Relaxed structures from a DFT study of the aqueous cleavage of the Si-O bond of Si(OH)3-OGa(OH)2(H2O) (a cluster model of a silicate of Ga) by HF2⁻; 3 further explicit waters

They can include metastable forms and fragments. Learned potentials proposed many of the starting structures.

The reactants' complex (2 F, 1 Ga, 14 H, 10 O and 1 Si atoms, charge -1, singlet), relaxed in B3LYP-D4 in a continuum of water:
28
pbc="F F F"
O -1.274 3.326 1.476
Ga -0.676 1.9 0.492
O 1.033 1.346 1.224
O -0.373 2.395 -1.271
O -1.773 0.438 0.547
Si -1.79 -1.131 0.196
O -3.167 -1.715 0.885
O -1.857 -1.45 -1.406
O -0.508 -1.919 0.877
F 0.286 -1.266 -2.833
F 2.678 0.395 -0.385
O 1.655 -2.08 -0.664
O 1.325 0.888 -2.404
O 0.659 -0.594 2.959
H -1.589 3.052 2.35
H 1.718 0.965 0.562
H -0.143 3.332 -1.368
H 0.614 1.524 -2.005
H -3.355 -2.657 0.768
H -1.036 -1.368 -1.97
H 0.319 -2.02 0.319
H 0.924 0.657 1.953
H 1.219 -1.918 -1.534
H 2.121 -1.228 -0.486
H 1.955 0.692 -1.613
H 0.854 -0.027 -2.629
H 0.011 -0.375 3.646
H 0.172 -1.162 2.31

The products' complex (2 F, 1 Ga, 14 H, 10 O and 1 Si atoms, charge -1, singlet), relaxed in B3LYP-D4 in a continuum of water:
28
pbc="F F F"
O -0.924 2.91 -2.363
Ga -0.062 1.557 -1.468
O 1.768 1.747 -1.187
O -0.903 1.643 0.273
O -0.205 -0.155 -2.145
Si 2.176 -1.609 0.212
O 2.474 -0.045 0.552
O 1.365 -2.32 1.424
O 1.551 -1.82 -1.263
F 3.58 -2.407 0.199
F -2.544 -0.138 0.759
O -2.682 -1.26 -1.582
O 0.684 1.138 2.33
O -0.856 -1.185 2.416
H -0.703 2.908 -3.306
H 2.021 2.644 -0.921
H -0.259 1.543 1.043
H -1.625 0.923 0.444
H 2.281 0.663 -0.149
H 0.518 -1.923 1.761
H 0.847 -1.171 -1.613
H -2.708 -0.848 -0.676
H -3.411 -0.847 -2.07
H -1.104 -0.54 -2.023
H 1.439 0.75 1.834
H 0.158 0.349 2.593
H -1.565 -0.851 1.794
H -1.312 -1.657 3.129

An intermediate (2 F, 1 Ga, 14 H, 10 O and 1 Si atoms, charge -1, singlet), relaxed in B3LYP-D4 in a continuum of water:
28
pbc="F F F"
O -1.047 1.27 2.47
Ga 0.351 0.651 1.472
O 1.966 0.82 2.412
O 0.582 1.865 -0.048
O 0.283 -1.024 0.788
Si -0.243 -1.773 -0.57
O -0.167 -3.45 -0.655
O -0.672 -0.895 -1.963
O -1.917 -1.814 -0.045
F 1.469 -1.751 -1.247
F 3.959 0.803 1.118
O -3.081 0.475 0.681
O 2.59 0.691 -1.268
O -1.637 1.601 -1.404
H -1.877 1.059 1.995
H 1.973 1.57 3.027
H -0.262 1.865 -0.613
H 1.334 1.502 -0.621
H 0.684 -3.766 -0.989
H 0.077 -0.76 -2.561
H -2.504 -2.258 -0.673
H 3.078 0.822 1.711
H -2.703 -0.417 0.426
H -4.038 0.352 0.761
H 3.205 0.709 -0.504
H 2.241 -0.232 -1.284
H -2.277 1.38 -0.688
H -1.366 0.706 -1.73

An intermediate (2 F, 1 Ga, 14 H, 10 O and 1 Si atoms, charge -1, singlet), relaxed in B3LYP-D4 in a continuum of water:
28
pbc="F F F"
O -1.361 1.923 -2.5
Ga -0.13 1.599 -1.19
O 1.491 2.436 -1.281
O -1.079 2.125 0.409
O 0.12 -0.261 -0.881
Si 1.526 -1.251 -0.353
O 1.831 -1.648 -1.947
O 2.195 0.146 0.31
O 0.464 -2.176 0.563
F 2.873 -2.188 0.191
F -2.9 0.543 0.86
O -2.326 -1.234 -0.947
O 0.583 1.336 2.304
O -1.157 -0.809 2.409
H -1.02 1.709 -3.381
H 2.104 1.89 -0.756
H -0.462 1.969 1.191
H -1.893 1.496 0.591
H 2.59 -2.24 -2.055
H 3.084 0.014 0.669
H 0.889 -2.92 1.014
H -2.654 -0.562 -0.285
H -2.748 -0.997 -1.786
H -0.763 -0.738 -0.95
H 1.241 0.971 1.672
H 0 0.56 2.499
H -1.854 -0.357 1.875
H -0.645 -1.335 1.755

An intermediate (2 F, 1 Ga, 14 H, 10 O and 1 Si atoms, charge -1, singlet), relaxed in B3LYP-D4 in a continuum of water:
28
pbc="F F F"
O -0.579 2.061 -2.234
Ga 0.091 0.418 -1.715
O 0.568 -0.733 -3.068
O 1.732 0.976 -0.824
O -0.916 -0.362 -0.397
Si -1.011 -1.902 0.106
O -0.977 -1.236 1.91
O 0.407 -2.729 0.478
O -2.47 -2.577 0.545
F -1.066 -2.612 -1.469
F 0.76 0.366 2.555
O -1.359 3.356 0.002
O 1.037 2.549 1.116
O 2.443 -0.857 0.915
H -1.273 1.972 -2.905
H 0.149 -1.59 -2.885
H 2.094 0.219 -0.255
H 1.509 1.687 -0.125
H -1.015 -1.907 2.609
H 0.69 -3.327 -0.231
H -2.863 -3.123 -0.152
H -0.238 -0.548 2.177
H -1.383 4.308 -0.174
H -1.135 2.932 -0.87
H 0.861 1.784 1.725
H 0.152 2.879 0.826
H 1.935 -0.384 1.624
H 1.857 -1.622 0.717

An intermediate (2 F, 1 Ga, 14 H, 10 O and 1 Si atoms, charge -1, singlet), relaxed in B3LYP-D4 in a continuum of water:
28
pbc="F F F"
O -0.462 0.133 -2.691
Ga 0.36 1.466 -1.689
O -0.764 2.888 -1.407
O 2.015 1.993 -2.291
O 0.695 0.645 0.048
Si 1.706 -0.694 0.307
O 2.295 -0.916 1.838
O 1.842 -1.752 -0.965
O 0.255 -1.727 0.835
F 3.079 0.197 -0.201
F -0.977 1.25 1.68
O -3.126 0.415 0.407
O -1.649 -1.518 -0.892
O -0.912 -0.959 3.065
H 0.186 -0.365 -3.211
H -1.685 2.602 -1.316
H 2.695 1.547 -1.759
H -0.318 -0.888 3.828
H 3.137 -0.469 2.008
H 2.561 -1.542 -1.578
H -0.142 -1.519 1.737
H -3.403 1.103 -0.216
H -2.357 0.804 0.898
H -0.049 0.897 0.769
H -2.26 -0.878 -0.45
H -1.225 -0.973 -1.609
H -0.517 -1.702 0.159
H -0.982 -0.04 2.694
